Relaxed structures: GaAs0.125Sb0.875/In0.1875Al0.25Ga0.5625As0.25Sb0.75 on AlAs0.25Sb0.75(001)

Each layer is strained to the substrate's lattice, and an alloy is one quasirandom cell.

Bulk In0.1875Al0.25Ga0.5625As0.25Sb0.75, strained in its (001) plane (4 Al, 4 As, 9 Ga, 3 In and 12 Sb atoms), relaxed in r2SCAN+rVV10:
32
Lattice="8.5419 0 0 0 8.5419 0 0 0 12.2499" pbc="T T T"
Ga 4.28 4.301 0.757
Al 8.537 4.307 0.795
Al 4.366 8.521 0.896
In 8.454 8.526 0.917
Sb 2.189 4.289 2.344
Sb 6.358 4.269 2.33
Sb 2.244 8.53 2.449
As 6.284 8.533 2.451
Al 6.267 2.058 3.847
Ga 6.279 6.455 3.841
Ga 2.272 6.391 3.932
Al 2.283 2.152 3.953
Sb 8.517 2.189 5.282
Sb 8.535 6.359 5.257
As 4.311 2.109 5.39
As 4.293 6.415 5.358
Ga 4.285 4.282 6.694
Ga 0.01 4.288 6.84
Ga 4.323 8.511 6.797
In 8.462 8.529 6.957
Sb 2.188 4.276 8.346
Sb 6.373 4.354 8.267
Sb 2.25 0.005 8.449
As 6.258 8.444 8.352
In 6.352 2.066 9.834
Ga 6.338 6.467 9.827
Ga 2.177 6.397 9.946
Ga 2.193 2.156 9.951
Sb 8.494 6.377 11.377
Sb 0.052 2.189 11.471
Sb 4.301 6.433 11.497
Sb 4.226 2.117 11.593

A superlattice of the two layers (8 Al, 11 As, 36 Ga, 4 In and 37 Sb atoms), relaxed in r2SCAN:
96
Lattice="8.5419 0 0 0 8.5419 0 0 0 36.5669" pbc="T T T"
Ga 4.288 4.272 0.619
Ga 4.192 0.001 0.703
Ga 8.507 4.236 0.788
Ga 0.112 0.04 0.899
Sb 2.18 4.256 2.214
As 2.206 0.025 2.254
Sb 6.365 0.024 2.254
Sb 6.345 4.246 2.271
Ga 2.253 2.057 3.743
Ga 2.173 6.496 3.653
Ga 6.275 2.124 3.843
Ga 6.377 6.415 3.751
Sb 0.013 2.12 5.222
Sb 0.024 6.422 5.214
As 4.246 2.117 5.278
Sb 4.252 6.418 5.275
Ga 4.267 0.094 6.738
Ga 4.258 4.171 6.719
Ga 0.004 0.001 6.776
Ga 0.016 4.269 6.757
Sb 2.142 0.014 8.301
Sb 6.403 0.016 8.3
Sb 2.145 4.253 8.301
Sb 6.403 4.254 8.305
Ga 2.149 6.406 9.83
Ga 2.132 2.132 9.852
Ga 6.423 2.118 9.882
Ga 6.402 6.423 9.859
Sb 0.028 2.121 11.421
Sb 4.258 2.112 11.399
Sb 0.027 6.42 11.417
Sb 4.256 6.431 11.401
Ga 0.023 4.257 12.95
Ga 4.262 4.271 12.891
Ga 0.109 0.015 13.017
Ga 4.191 0.001 13
Sb 6.384 4.25 14.435
As 2.164 0.019 14.466
Sb 6.41 0.009 14.468
Sb 2.174 4.263 14.484
Ga 2.164 6.523 15.902
Ga 2.24 2.032 15.976
Ga 6.319 2.141 16.023
Ga 6.41 6.386 15.952
As 4.283 2.086 17.463
Sb 0.011 2.171 17.453
Sb 0.02 6.372 17.456
Sb 4.282 6.442 17.478
Ga 4.245 4.164 18.849
Al 4.372 0.105 19.005
Al 0.036 4.267 19.053
In 8.424 0.006 19.19
Sb 6.321 4.245 20.48
Sb 2.275 0.029 20.619
Sb 2.232 4.229 20.556
As 6.229 0.021 20.654
Ga 6.241 6.447 22.005
Al 6.252 2.072 22.062
Ga 2.307 6.397 22.075
Al 2.291 2.132 22.199
Sb 8.538 6.36 23.399
Sb 8.507 2.189 23.498
As 4.313 2.108 23.629
As 4.286 6.414 23.566
Ga 4.276 4.287 24.922
Ga 0.009 4.309 25.03
Ga 4.324 8.504 25.027
In 8.461 8.508 25.155
Sb 6.377 4.362 26.481
Sb 2.175 4.281 26.57
As 6.264 8.44 26.577
Sb 2.244 0.001 26.684
In 6.351 2.07 28.061
Ga 6.334 6.466 28.058
Ga 2.196 2.163 28.193
Ga 2.174 6.39 28.188
Sb 8.484 6.377 29.615
Sb 0.046 2.192 29.713
Sb 4.304 6.423 29.744
Sb 4.233 2.133 29.851
Ga 4.295 4.313 31.306
Al 8.51 4.313 31.286
Al 4.353 8.516 31.392
In 8.45 8.525 31.407
Sb 2.152 4.307 32.836
Sb 6.381 4.284 32.904
As 6.278 8.534 32.942
Sb 2.231 8.512 32.953
Al 6.272 2.024 34.377
Al 2.254 2.163 34.415
Ga 6.295 6.506 34.405
Ga 2.221 6.381 34.467
Sb 8.536 2.101 35.827
As 4.266 2.121 35.852
As 4.263 6.422 35.867
Sb 8.53 6.442 35.908
